Relaxed structures from a DFT study of the bcc Mo(110) / 55.2 O atoms per nm² / bcc Mo(110) junction

They can include metastable forms and reference structures, such as a clean host or a free molecule. Learned potentials proposed many of the starting structures, and made any amorphous part.

The stack (Mo89O31, net moment 0.5 μB), relaxed in r2SCAN under constraints:
120
Lattice="7.7178 0 0 2.5726 7.2764 0 0 0 42" pbc="T T F"
Mo 3.859 0 6.5
Mo 1.286 0.91 6.5
Mo 6.432 1.819 6.5
Mo 3.859 2.729 6.5
Mo 1.286 3.638 6.5
Mo 6.432 4.548 6.5
Mo 3.859 5.457 6.5
Mo 9.004 6.367 6.5
Mo 0 0 8.728
Mo 5.145 0.91 8.728
Mo 2.573 1.819 8.728
Mo 7.718 2.729 8.728
Mo 5.145 3.638 8.728
Mo 2.573 4.548 8.728
Mo 7.718 5.457 8.728
Mo 5.145 6.367 8.728
Mo 1.29 0.908 10.945
Mo 3.857 2.734 10.946
Mo 6.432 4.551 10.949
Mo 3.861 5.455 10.947
Mo 9.007 6.364 10.945
Mo 3.86 0.005 10.952
Mo 6.427 1.824 10.953
Mo 9.001 3.638 10.954
Mo 7.7 0.02 13.158
Mo 5.115 0.945 13.18
Mo 2.55 1.854 13.196
Mo 7.694 2.77 13.184
Mo 5.118 3.678 13.218
Mo 2.558 4.573 13.209
Mo 7.692 5.487 13.199
Mo 5.127 6.388 13.201
Mo 1.191 1.036 15.325
Mo 6.34 1.938 15.41
Mo 8.917 6.499 15.352
Mo 3.752 0.11 15.452
Mo 3.781 2.848 15.469
Mo 8.959 3.796 15.47
Mo 6.365 4.676 15.471
Mo 3.78 5.579 15.499
O 5.442 3.231 16.615
O 5.428 5.982 16.64
O 5.445 0.46 16.712
O 2.761 1.369 16.72
O 8.016 2.3 16.66
O 2.9 4.146 16.707
O 8.106 5.132 16.761
O 2.836 6.853 16.865
Mo 1.199 1.196 18.192
Mo 8.858 6.567 18.233
O 7.161 0.912 19.04
O 1.869 2.708 18.978
O 4.847 4.721 19.204
O 2.069 0.06 19.308
O 4.515 2.001 19.366
O 7.266 6.403 19.401
Mo 3.395 3.679 19.529
O 2.159 5.335 19.472
Mo 5.524 0.739 20.146
Mo 5.54 6.118 20.45
O 3.485 3.39 21.36
Mo 2.338 4.976 21.368
O 3.9 0.387 21.48
O 6.216 2.191 21.496
O 9.07 6.934 21.54
O 6.219 4.862 21.583
O 3.901 5.992 21.749
O 8.602 4.017 21.781
O 1.123 1.25 22.034
Mo 2.434 0.118 22.583
Mo 7.111 1.123 22.813
Mo 6.98 3.611 22.751
O 5.523 0.736 24.166
O 2.861 1.514 24.199
O 7.95 2.479 24.245
O 5.449 3.425 24.207
O 2.786 4.348 24.172
O 7.817 5.106 24.206
O 5.36 6.204 24.179
O 2.829 7.092 24.261
Mo 4.507 1.977 25.45
Mo 1.986 2.893 25.457
Mo 4.422 4.661 25.455
Mo 9.577 5.552 25.467
Mo 7.075 6.514 25.48
Mo 1.936 0.158 25.598
Mo 7.047 3.768 25.623
Mo 7.007 0.977 25.67
Mo 3.13 3.871 27.728
Mo 5.706 5.686 27.745
Mo 5.692 0.232 27.773
Mo 3.127 1.141 27.753
Mo 8.29 2.051 27.785
Mo 5.683 2.962 27.782
Mo 8.278 4.777 27.764
Mo 3.132 6.573 27.776
Mo 1.826 0.254 30.001
Mo 6.966 1.162 30.012
Mo 4.396 2.074 30.002
Mo 1.824 2.983 30.003
Mo 6.965 3.897 30.007
Mo 4.39 4.801 30.006
Mo 9.543 5.707 29.995
Mo 6.963 6.619 30.005
Mo 5.68 0.253 32.226
Mo 3.108 1.163 32.226
Mo 8.253 2.072 32.226
Mo 5.68 2.982 32.226
Mo 3.108 3.892 32.226
Mo 8.253 4.801 32.226
Mo 5.68 5.711 32.226
Mo 3.108 6.62 32.226
Mo 1.821 0.253 34.454
Mo 6.967 1.163 34.454
Mo 4.394 2.072 34.454
Mo 1.821 2.982 34.454
Mo 6.967 3.892 34.454
Mo 4.394 4.801 34.454
Mo 9.539 5.711 34.454
Mo 6.967 6.62 34.454

One of the parted halves (Mo40O5), relaxed in r2SCAN with the first 16 atoms held:
45
Lattice="7.7178 0 0 2.5726 7.2764 0 0 0 42" pbc="T T F"
Mo 7.6 0.174 32.196
Mo 5.028 1.084 32.196
Mo 2.455 1.993 32.196
Mo 7.6 2.903 32.196
Mo 5.028 3.812 32.196
Mo 2.455 4.722 32.196
Mo 7.6 5.632 32.196
Mo 5.028 6.541 32.196
Mo 3.741 0.174 34.424
Mo 1.169 1.084 34.424
Mo 6.314 1.993 34.424
Mo 3.741 2.903 34.424
Mo 8.887 3.812 34.424
Mo 6.314 4.722 34.424
Mo 3.741 5.632 34.424
Mo 8.887 6.541 34.424
O 2.101 2.486 24.346
O 4.677 4.307 24.348
O 5.457 0.486 24.352
O 7.235 3.374 24.355
O 4.712 7.04 24.359
Mo 3.813 0.062 25.398
Mo 6.412 1.892 25.396
Mo 3.712 2.939 25.448
Mo 8.865 3.814 25.523
Mo 3.75 5.654 25.525
Mo 1.199 1.075 25.564
Mo 6.308 4.686 25.566
Mo 8.961 6.432 25.65
Mo 7.582 0.163 27.737
Mo 5.026 1.086 27.701
Mo 2.47 1.961 27.704
Mo 7.614 2.917 27.727
Mo 5.057 3.791 27.702
Mo 7.62 5.65 27.734
Mo 5.013 6.531 27.727
Mo 2.485 4.68 27.786
Mo 3.741 0.175 29.973
Mo 1.167 1.089 29.964
Mo 6.313 1.995 29.973
Mo 3.751 2.888 29.988
Mo 8.894 3.813 29.959
Mo 6.31 4.725 29.966
Mo 3.742 5.624 29.959
Mo 8.88 6.549 29.967

One of the parted halves (Mo49O25), relaxed in r2SCAN with the first 16 atoms held:
74
Lattice="7.7178 0 0 2.5726 7.2764 0 0 0 42" pbc="T T F"
Mo 3.859 0 6.5
Mo 1.286 0.91 6.5
Mo 6.432 1.819 6.5
Mo 3.859 2.729 6.5
Mo 1.286 3.638 6.5
Mo 6.432 4.548 6.5
Mo 3.859 5.457 6.5
Mo 9.004 6.367 6.5
Mo 0 0 8.728
Mo 5.145 0.91 8.728
Mo 2.573 1.819 8.728
Mo 7.718 2.729 8.728
Mo 5.145 3.638 8.728
Mo 2.573 4.548 8.728
Mo 7.718 5.457 8.728
Mo 5.145 6.367 8.728
Mo 1.289 0.908 10.95
Mo 3.862 2.731 10.942
Mo 6.435 4.547 10.947
Mo 9.005 6.366 10.943
Mo 3.859 0.001 10.952
Mo 6.43 1.822 10.956
Mo 9.002 3.637 10.958
Mo 3.859 5.458 10.952
Mo 7.704 0.029 13.183
Mo 5.125 0.936 13.177
Mo 2.546 1.836 13.185
Mo 7.701 2.752 13.203
Mo 5.13 3.673 13.193
Mo 2.55 4.579 13.18
Mo 7.691 5.483 13.197
Mo 5.131 6.386 13.204
Mo 3.798 2.874 15.309
Mo 8.911 6.49 15.34
Mo 1.22 1.014 15.435
Mo 6.348 1.918 15.447
Mo 8.926 3.755 15.446
Mo 3.758 0.104 15.472
Mo 6.355 4.674 15.474
Mo 3.79 5.603 15.473
O 5.451 0.417 16.725
O 8.01 2.286 16.744
O 5.385 3.194 16.718
O 2.926 4.105 16.698
O 8.074 5.087 16.737
O 5.429 5.966 16.664
O 2.943 1.472 16.822
O 2.745 6.768 16.883
Mo 1.161 1.044 18.162
Mo 3.86 2.944 18.189
Mo 8.797 6.399 18.274
O 2.101 2.507 19.034
O 7.17 0.653 19.098
O 4.682 1.635 19.126
O 4.575 7.038 19.148
O 7.149 6.174 19.24
O 1.901 5.14 19.306
O 4.711 4.327 19.38
Mo 5.509 0.454 20.243
Mo 2.988 3.932 20.229
Mo 5.559 5.953 20.308
O 3.549 0.308 21.307
O 6.309 1.977 21.312
O 6.577 4.738 21.5
O 3.861 5.385 21.495
O 1.441 3.411 21.631
O 8.927 6.591 21.724
Mo 2.793 1.943 22.069
Mo 7.311 3.23 22.111
O 1.095 0.897 22.439
Mo 2.818 6.567 22.502
O 3.806 2.451 23.288
O 7.119 3.178 23.779
O 2.657 6.031 24.082

One of the parted halves (Mo40O6), relaxed in r2SCAN with the first 16 atoms held:
46
Lattice="7.7178 0 0 2.5726 7.2764 0 0 0 42" pbc="T T F"
Mo 7.6 0.174 32.196
Mo 5.028 1.084 32.196
Mo 2.455 1.993 32.196
Mo 7.6 2.903 32.196
Mo 5.028 3.812 32.196
Mo 2.455 4.722 32.196
Mo 7.6 5.632 32.196
Mo 5.028 6.541 32.196
Mo 3.741 0.174 34.424
Mo 1.169 1.084 34.424
Mo 6.314 1.993 34.424
Mo 3.741 2.903 34.424
Mo 8.887 3.812 34.424
Mo 6.314 4.722 34.424
Mo 3.741 5.632 34.424
Mo 8.887 6.541 34.424
O 4.822 1.371 24.306
O 2.146 2.429 24.337
O 7.261 3.313 24.321
O 4.717 4.246 24.336
O 2.079 5.252 24.341
O 4.751 6.997 24.321
Mo 3.806 2.808 25.446
Mo 3.825 0.049 25.46
Mo 1.255 1.038 25.549
Mo 6.4 1.87 25.461
Mo 8.89 3.78 25.453
Mo 6.324 4.622 25.548
Mo 3.77 5.615 25.453
Mo 8.931 6.474 25.631
Mo 7.613 0.146 27.735
Mo 5.04 1.067 27.743
Mo 2.479 1.958 27.692
Mo 7.624 2.876 27.739
Mo 5.055 3.782 27.693
Mo 2.482 4.684 27.737
Mo 7.623 5.613 27.736
Mo 5.047 6.509 27.737
Mo 3.739 0.173 29.966
Mo 1.168 1.08 29.977
Mo 6.315 1.994 29.965
Mo 3.743 2.899 29.987
Mo 8.895 3.806 29.959
Mo 6.315 4.721 29.979
Mo 3.745 5.621 29.959
Mo 8.886 6.541 29.974

One of the parted halves (Mo49O24), relaxed in r2SCAN with the first 16 atoms held:
73
Lattice="7.7178 0 0 2.5726 7.2764 0 0 0 42" pbc="T T F"
Mo 3.859 0 6.5
Mo 1.286 0.91 6.5
Mo 6.432 1.819 6.5
Mo 3.859 2.729 6.5
Mo 1.286 3.638 6.5
Mo 6.432 4.548 6.5
Mo 3.859 5.457 6.5
Mo 9.004 6.367 6.5
Mo 0 0 8.728
Mo 5.145 0.91 8.728
Mo 2.573 1.819 8.728
Mo 7.718 2.729 8.728
Mo 5.145 3.638 8.728
Mo 2.573 4.548 8.728
Mo 7.718 5.457 8.728
Mo 5.145 6.367 8.728
Mo 8.998 3.64 10.95
Mo 6.433 4.544 10.945
Mo 1.283 0.913 10.952
Mo 6.432 1.824 10.951
Mo 3.858 2.728 10.955
Mo 3.862 5.458 10.954
Mo 9.003 6.368 10.955
Mo 6.428 7.272 10.953
Mo 7.705 0.03 13.173
Mo 5.113 0.93 13.199
Mo 2.552 1.845 13.172
Mo 7.702 2.75 13.222
Mo 5.146 3.672 13.195
Mo 2.567 4.584 13.197
Mo 7.684 5.468 13.192
Mo 5.126 6.395 13.189
Mo 3.822 2.867 15.321
Mo 8.878 6.443 15.295
Mo 3.813 0.101 15.409
Mo 6.402 1.938 15.443
Mo 8.911 3.704 15.444
Mo 3.782 5.524 15.411
Mo 1.283 0.921 15.468
Mo 6.295 4.729 15.499
O 5.473 0.405 16.689
O 5.417 3.201 16.736
O 2.953 4.062 16.712
O 8.023 5.055 16.714
O 3.034 1.435 16.835
O 8.079 2.253 16.751
O 2.804 6.741 16.801
Mo 1.242 0.997 18.14
Mo 3.924 2.887 18.248
Mo 8.825 6.39 18.169
O 7.278 0.611 19.025
O 2.174 2.479 19.082
O 2.065 5.168 19.096
O 4.772 7.041 19.079
O 4.682 4.357 19.23
O 4.847 1.692 19.271
O 7.252 6.039 19.371
Mo 5.619 0.267 20.208
Mo 2.903 3.996 20.215
Mo 5.435 5.781 20.303
O 8.922 3.759 21.285
O 3.704 5.822 21.275
O 6.235 4.429 21.496
O 6.534 7.208 21.469
O 6.613 1.551 21.612
O 3.707 2.837 21.707
Mo 10.127 7.065 22.043
Mo 7.415 3.226 22.096
O 1.388 1.048 22.39
Mo 3.187 1.308 22.472
O 9.325 6.275 23.269
O 7.537 3.384 23.763
O 3.73 1.27 24.057

One of the parted halves (Mo40O7), relaxed in r2SCAN with the first 16 atoms held:
47
Lattice="7.7178 0 0 2.5726 7.2764 0 0 0 42" pbc="T T F"
Mo 7.6 0.174 32.196
Mo 5.028 1.084 32.196
Mo 2.455 1.993 32.196
Mo 7.6 2.903 32.196
Mo 5.028 3.812 32.196
Mo 2.455 4.722 32.196
Mo 7.6 5.632 32.196
Mo 5.028 6.541 32.196
Mo 3.741 0.174 34.424
Mo 1.169 1.084 34.424
Mo 6.314 1.993 34.424
Mo 3.741 2.903 34.424
Mo 8.887 3.812 34.424
Mo 6.314 4.722 34.424
Mo 3.741 5.632 34.424
Mo 8.887 6.541 34.424
O 7.272 0.623 24.326
O 4.746 1.494 24.343
O 2.136 2.448 24.326
O 4.793 4.198 24.309
O 2.156 5.121 24.343
O 7.31 5.979 24.309
O 4.723 6.965 24.317
Mo 1.186 1.053 25.441
Mo 6.393 4.606 25.449
Mo 3.791 0.067 25.475
Mo 3.812 2.816 25.479
Mo 3.82 5.544 25.475
Mo 8.939 6.442 25.481
Mo 6.353 1.891 25.553
Mo 8.966 3.737 25.554
Mo 7.63 0.141 27.733
Mo 5.054 1.059 27.717
Mo 2.479 1.955 27.732
Mo 7.62 2.876 27.749
Mo 5.049 3.788 27.733
Mo 2.473 4.689 27.717
Mo 7.619 5.606 27.734
Mo 5.054 6.507 27.704
Mo 3.743 0.168 29.982
Mo 1.175 1.076 29.971
Mo 6.317 1.994 29.974
Mo 3.743 2.897 29.965
Mo 8.883 3.808 29.973
Mo 6.313 4.723 29.977
Mo 3.744 5.626 29.981
Mo 8.892 6.539 29.965

One of the parted halves (Mo49O26), relaxed in r2SCAN with the first 16 atoms held:
75
Lattice="7.7178 0 0 2.5726 7.2764 0 0 0 42" pbc="T T F"
Mo 3.859 0 6.5
Mo 1.286 0.91 6.5
Mo 6.432 1.819 6.5
Mo 3.859 2.729 6.5
Mo 1.286 3.638 6.5
Mo 6.432 4.548 6.5
Mo 3.859 5.457 6.5
Mo 9.004 6.367 6.5
Mo 0 0 8.728
Mo 5.145 0.91 8.728
Mo 2.573 1.819 8.728
Mo 7.718 2.729 8.728
Mo 5.145 3.638 8.728
Mo 2.573 4.548 8.728
Mo 7.718 5.457 8.728
Mo 5.145 6.367 8.728
Mo 1.288 0.908 10.95
Mo 3.86 2.73 10.942
Mo 6.433 4.547 10.947
Mo 9.004 6.366 10.943
Mo 3.858 0.001 10.952
Mo 6.43 1.822 10.957
Mo 9 3.638 10.958
Mo 3.859 5.458 10.953
Mo 7.704 0.03 13.183
Mo 5.124 0.937 13.177
Mo 2.544 1.838 13.184
Mo 7.7 2.752 13.203
Mo 5.129 3.673 13.196
Mo 2.55 4.579 13.178
Mo 7.69 5.484 13.199
Mo 5.129 6.388 13.206
Mo 3.787 2.872 15.308
Mo 8.907 6.49 15.333
Mo 1.214 1.015 15.446
Mo 6.348 1.923 15.449
Mo 8.924 3.755 15.448
Mo 3.751 0.107 15.472
Mo 6.352 4.676 15.475
Mo 3.789 5.605 15.475
O 5.446 0.421 16.714
O 5.376 3.191 16.717
O 2.92 4.105 16.693
O 8.077 5.09 16.739
O 5.428 5.968 16.667
O 2.939 1.472 16.839
O 8.015 2.299 16.755
O 2.754 6.779 16.885
Mo 1.164 1.042 18.164
Mo 3.867 2.946 18.191
Mo 8.792 6.414 18.26
O 7.163 0.651 19.092
O 4.69 1.639 19.129
O 2.116 2.519 19.082
O 4.602 7.067 19.161
O 4.676 4.377 19.303
O 1.965 5.175 19.273
O 7.147 6.167 19.253
Mo 5.515 0.448 20.247
Mo 2.956 3.918 20.236
Mo 5.546 5.9 20.269
O 6.417 1.889 21.307
O 6.587 4.633 21.42
O 3.819 5.513 21.432
O 3.453 0.142 21.471
O 3.887 2.776 21.461
O 8.851 6.51 21.715
O 1.498 3.247 21.765
Mo 7.33 3.175 22.13
Mo 2.753 1.658 22.434
Mo 2.717 6.488 22.548
O 0.918 0.85 22.709
O 7.009 3.159 23.778
O 3.363 1.673 23.976
O 2.533 5.722 24.027

One of the parted halves (Mo40O5), relaxed in r2SCAN with the first 16 atoms held:
45
Lattice="7.7178 0 0 2.5726 7.2764 0 0 0 42" pbc="T T F"
Mo 7.6 0.174 32.196
Mo 5.028 1.084 32.196
Mo 2.455 1.993 32.196
Mo 7.6 2.903 32.196
Mo 5.028 3.812 32.196
Mo 2.455 4.722 32.196
Mo 7.6 5.632 32.196
Mo 5.028 6.541 32.196
Mo 3.741 0.174 34.424
Mo 1.169 1.084 34.424
Mo 6.314 1.993 34.424
Mo 3.741 2.903 34.424
Mo 8.887 3.812 34.424
Mo 6.314 4.722 34.424
Mo 3.741 5.632 34.424
Mo 8.887 6.541 34.424
O 7.218 0.662 24.338
O 2.122 2.516 24.339
O 4.76 4.205 24.33
O 7.318 6.014 24.33
O 4.712 6.982 24.351
Mo 3.765 0.09 25.531
Mo 1.183 1.065 25.465
Mo 3.795 2.847 25.454
Mo 6.409 4.586 25.484
Mo 3.809 5.577 25.531
Mo 8.919 6.474 25.453
Mo 6.335 1.922 25.616
Mo 8.947 3.769 25.617
Mo 7.622 0.143 27.742
Mo 5.051 1.06 27.714
Mo 2.476 1.962 27.742
Mo 7.617 2.883 27.719
Mo 5.037 3.786 27.747
Mo 2.475 4.694 27.712
Mo 7.621 5.614 27.748
Mo 5.051 6.514 27.677
Mo 3.744 0.175 29.983
Mo 1.174 1.076 29.952
Mo 6.311 1.993 29.978
Mo 3.74 2.898 29.963
Mo 8.888 3.814 29.978
Mo 6.313 4.723 29.956
Mo 3.74 5.628 29.982
Mo 8.892 6.54 29.962

One of the parted halves (Mo49O25), relaxed in r2SCAN with the first 16 atoms held:
74
Lattice="7.7178 0 0 2.5726 7.2764 0 0 0 42" pbc="T T F"
Mo 3.859 0 6.5
Mo 1.286 0.91 6.5
Mo 6.432 1.819 6.5
Mo 3.859 2.729 6.5
Mo 1.286 3.638 6.5
Mo 6.432 4.548 6.5
Mo 3.859 5.457 6.5
Mo 9.004 6.367 6.5
Mo 0 0 8.728
Mo 5.145 0.91 8.728
Mo 2.573 1.819 8.728
Mo 7.718 2.729 8.728
Mo 5.145 3.638 8.728
Mo 2.573 4.548 8.728
Mo 7.718 5.457 8.728
Mo 5.145 6.367 8.728
Mo 6.436 4.547 10.944
Mo 1.284 0.913 10.951
Mo 6.432 1.825 10.951
Mo 3.859 2.729 10.954
Mo 8.998 3.64 10.951
Mo 3.863 5.459 10.954
Mo 9.005 6.369 10.955
Mo 6.43 7.274 10.954
Mo 7.701 0.029 13.173
Mo 5.113 0.925 13.199
Mo 2.548 1.842 13.171
Mo 7.701 2.75 13.221
Mo 5.146 3.674 13.193
Mo 2.563 4.586 13.196
Mo 7.684 5.47 13.197
Mo 5.125 6.395 13.19
Mo 3.828 2.873 15.293
Mo 8.889 6.449 15.316
Mo 3.817 0.097 15.412
Mo 6.405 1.932 15.443
Mo 8.905 3.709 15.444
Mo 3.782 5.537 15.41
Mo 1.276 0.92 15.469
Mo 6.309 4.739 15.5
O 5.475 0.391 16.703
O 5.42 3.213 16.713
O 2.937 4.071 16.683
O 8.046 5.056 16.738
O 3 1.422 16.814
O 8.06 2.242 16.756
O 2.796 6.718 16.847
Mo 1.226 0.974 18.135
Mo 3.907 2.908 18.169
Mo 8.831 6.365 18.237
O 7.227 0.591 19.07
O 4.749 1.604 19.096
O 2.161 2.449 19.068
O 4.669 6.983 19.102
O 1.998 5.117 19.247
O 4.716 4.326 19.296
O 7.198 6.128 19.254
Mo 5.578 0.414 20.214
Mo 2.993 3.862 20.216
Mo 5.59 5.854 20.274
O 6.482 1.856 21.266
O 3.935 2.722 21.435
O 6.622 4.597 21.431
O 3.842 5.459 21.402
O 3.461 0.097 21.46
O 8.874 6.476 21.702
O 1.545 3.215 21.759
Mo 7.377 3.134 22.121
Mo 2.792 1.62 22.424
Mo 2.746 6.438 22.524
O 0.966 0.789 22.678
O 7.047 3.088 23.768
O 3.412 1.624 23.963
O 2.564 5.675 24.005

One of the parted halves (Mo40O6), relaxed in r2SCAN with the first 16 atoms held:
46
Lattice="7.7178 0 0 2.5726 7.2764 0 0 0 42" pbc="T T F"
Mo 7.6 0.174 32.196
Mo 5.028 1.084 32.196
Mo 2.455 1.993 32.196
Mo 7.6 2.903 32.196
Mo 5.028 3.812 32.196
Mo 2.455 4.722 32.196
Mo 7.6 5.632 32.196
Mo 5.028 6.541 32.196
Mo 3.741 0.174 34.424
Mo 1.169 1.084 34.424
Mo 6.314 1.993 34.424
Mo 3.741 2.903 34.424
Mo 8.887 3.812 34.424
Mo 6.314 4.722 34.424
Mo 3.741 5.632 34.424
Mo 8.887 6.541 34.424
O 4.751 1.539 24.322
O 7.394 3.191 24.306
O 4.718 4.247 24.337
O 2.115 5.132 24.322
O 7.289 6.065 24.336
O 4.65 7.071 24.342
Mo 6.378 4.628 25.446
Mo 3.769 0.158 25.454
Mo 6.399 1.868 25.46
Mo 3.828 2.857 25.549
Mo 8.972 3.688 25.46
Mo 3.744 5.599 25.454
Mo 8.897 6.441 25.548
Mo 1.213 1.016 25.632
Mo 7.623 0.155 27.736
Mo 5.046 1.051 27.737
Mo 2.468 1.965 27.735
Mo 7.612 2.886 27.742
Mo 5.052 3.777 27.692
Mo 2.479 4.695 27.739
Mo 7.627 5.601 27.693
Mo 5.055 6.503 27.738
Mo 3.745 0.163 29.959
Mo 1.168 1.083 29.974
Mo 6.312 1.992 29.966
Mo 3.741 2.899 29.977
Mo 8.888 3.813 29.966
Mo 6.316 4.718 29.987
Mo 3.75 5.625 29.959
Mo 8.888 6.54 29.979

One of the parted halves (Mo49O23), relaxed in r2SCAN with the first 16 atoms held:
72
Lattice="7.7178 0 0 2.5726 7.2764 0 0 0 42" pbc="T T F"
Mo 3.859 0 6.5
Mo 1.286 0.91 6.5
Mo 6.432 1.819 6.5
Mo 3.859 2.729 6.5
Mo 1.286 3.638 6.5
Mo 6.432 4.548 6.5
Mo 3.859 5.457 6.5
Mo 9.004 6.367 6.5
Mo 0 0 8.728
Mo 5.145 0.91 8.728
Mo 2.573 1.819 8.728
Mo 7.718 2.729 8.728
Mo 5.145 3.638 8.728
Mo 2.573 4.548 8.728
Mo 7.718 5.457 8.728
Mo 5.145 6.367 8.728
Mo 6.427 4.542 10.941
Mo 1.283 0.909 10.959
Mo 6.435 1.828 10.952
Mo 3.854 2.721 10.951
Mo 9 3.647 10.951
Mo 3.869 5.456 10.956
Mo 9.008 6.37 10.951
Mo 6.435 7.275 10.954
Mo 7.72 0.02 13.186
Mo 5.114 0.937 13.188
Mo 2.564 1.845 13.175
Mo 7.704 2.739 13.221
Mo 5.135 3.675 13.213
Mo 2.571 4.57 13.186
Mo 7.684 5.474 13.184
Mo 5.118 6.406 13.205
Mo 8.854 6.371 15.214
Mo 3.813 2.849 15.321
Mo 3.831 0.12 15.435
Mo 6.462 1.94 15.44
Mo 8.932 3.688 15.446
Mo 1.303 0.935 15.497
Mo 6.281 4.754 15.469
Mo 3.834 5.576 15.494
O 5.606 0.416 16.632
O 8.072 2.265 16.678
O 5.422 3.239 16.679
O 2.922 4.052 16.722
O 8.018 5.055 16.681
O 2.994 1.276 16.964
O 3.291 6.811 17.044
Mo 8.883 6.355 18.09
Mo 3.959 3.025 18.248
Mo 1.659 0.623 18.677
O 7.151 6.401 19.009
O 7.491 0.393 19.127
O 5.008 1.845 19.146
O 4.56 4.618 19.09
O 1.926 5.074 19.13
O 2.355 2.374 19.228
Mo 5.677 0.366 20.084
Mo 5.289 6.25 20.133
Mo 2.938 4.031 20.26
Mo 0.615 0.174 21.078
O 6.856 1.817 21.122
O 6.388 4.653 21.064
O 4.054 0.025 21.22
O 3.767 5.617 21.279
O 9.139 6.623 21.367
O 1.367 3.81 21.461
O 3.766 2.796 21.688
Mo 7.37 3.446 21.857
Mo 3.133 1.24 22.315
O 1.24 1.269 22.473
O 7.097 3.532 23.517
O 3.671 0.876 23.857

One of the parted halves (Mo40O8), relaxed in r2SCAN with the first 16 atoms held:
48
Lattice="7.7178 0 0 2.5726 7.2764 0 0 0 42" pbc="T T F"
Mo 7.6 0.174 32.196
Mo 5.028 1.084 32.196
Mo 2.455 1.993 32.196
Mo 7.6 2.903 32.196
Mo 5.028 3.812 32.196
Mo 2.455 4.722 32.196
Mo 7.6 5.632 32.196
Mo 5.028 6.541 32.196
Mo 3.741 0.174 34.424
Mo 1.169 1.084 34.424
Mo 6.314 1.993 34.424
Mo 3.741 2.903 34.424
Mo 8.887 3.812 34.424
Mo 6.314 4.722 34.424
Mo 3.741 5.632 34.424
Mo 8.887 6.541 34.424
O 7.321 0.564 24.317
O 4.748 1.473 24.317
O 2.175 2.383 24.317
O 7.32 3.292 24.317
O 4.748 4.202 24.317
O 2.175 5.111 24.317
O 7.321 6.021 24.317
O 4.748 6.93 24.317
Mo 3.811 0.069 25.476
Mo 1.238 0.978 25.476
Mo 6.384 1.888 25.476
Mo 3.811 2.797 25.476
Mo 8.956 3.707 25.476
Mo 6.384 4.617 25.476
Mo 3.811 5.526 25.476
Mo 8.957 6.436 25.476
Mo 7.627 0.139 27.725
Mo 5.054 1.048 27.725
Mo 2.482 1.958 27.725
Mo 7.627 2.867 27.725
Mo 5.055 3.777 27.725
Mo 2.482 4.686 27.725
Mo 7.627 5.596 27.725
Mo 5.054 6.505 27.725
Mo 3.744 0.168 29.975
Mo 1.172 1.078 29.975
Mo 6.317 1.987 29.975
Mo 3.744 2.897 29.975
Mo 8.889 3.806 29.975
Mo 6.317 4.716 29.975
Mo 3.744 5.625 29.975
Mo 8.89 6.535 29.975

One of the parted halves (Mo49O23, net moment 0.5 μB), relaxed in r2SCAN with the first 16 atoms held:
72
Lattice="7.7178 0 0 2.5726 7.2764 0 0 0 42" pbc="T T F"
Mo 3.859 0 6.5
Mo 1.286 0.91 6.5
Mo 6.432 1.819 6.5
Mo 3.859 2.729 6.5
Mo 1.286 3.638 6.5
Mo 6.432 4.548 6.5
Mo 3.859 5.457 6.5
Mo 9.004 6.367 6.5
Mo 0 0 8.728
Mo 5.145 0.91 8.728
Mo 2.573 1.819 8.728
Mo 7.718 2.729 8.728
Mo 5.145 3.638 8.728
Mo 2.573 4.548 8.728
Mo 7.718 5.457 8.728
Mo 5.145 6.367 8.728
Mo 6.428 4.543 10.941
Mo 9.008 6.372 10.95
Mo 3.863 -0.001 10.954
Mo 1.284 0.91 10.958
Mo 6.435 1.829 10.951
Mo 3.854 2.722 10.952
Mo 9 3.648 10.951
Mo 3.869 5.457 10.956
Mo 7.721 0.022 13.187
Mo 5.114 0.938 13.188
Mo 2.564 1.846 13.176
Mo 7.705 2.74 13.221
Mo 5.135 3.676 13.213
Mo 2.571 4.573 13.186
Mo 7.684 5.475 13.184
Mo 5.118 6.408 13.204
Mo 8.854 6.374 15.215
Mo 3.815 2.854 15.32
Mo 3.83 0.122 15.436
Mo 6.464 1.942 15.44
Mo 8.936 3.692 15.445
Mo 1.304 0.938 15.497
Mo 6.281 4.758 15.468
Mo 3.837 5.58 15.495
O 5.599 0.42 16.63
O 8.072 2.269 16.677
O 5.424 3.24 16.677
O 2.925 4.055 16.723
O 8.021 5.057 16.682
O 2.997 1.284 16.965
O 3.304 6.814 17.051
Mo 8.898 6.355 18.081
Mo 3.964 3.024 18.245
Mo 1.668 0.626 18.677
O 7.154 6.402 19.008
O 7.502 0.394 19.131
O 5.017 1.848 19.141
O 4.567 4.619 19.092
O 1.936 5.074 19.13
O 2.361 2.375 19.234
Mo 5.682 0.364 20.077
Mo 5.296 6.247 20.131
Mo 2.942 4.038 20.268
Mo 0.623 0.176 21.077
O 6.865 1.821 21.119
O 6.4 4.656 21.066
O 4.059 0.035 21.211
O 3.778 5.62 21.286
O 9.145 6.627 21.361
O 1.377 3.813 21.478
O 3.782 2.798 21.691
Mo 7.376 3.446 21.86
Mo 3.14 1.244 22.314
O 1.249 1.265 22.476
O 7.093 3.527 23.519
O 3.684 0.872 23.851
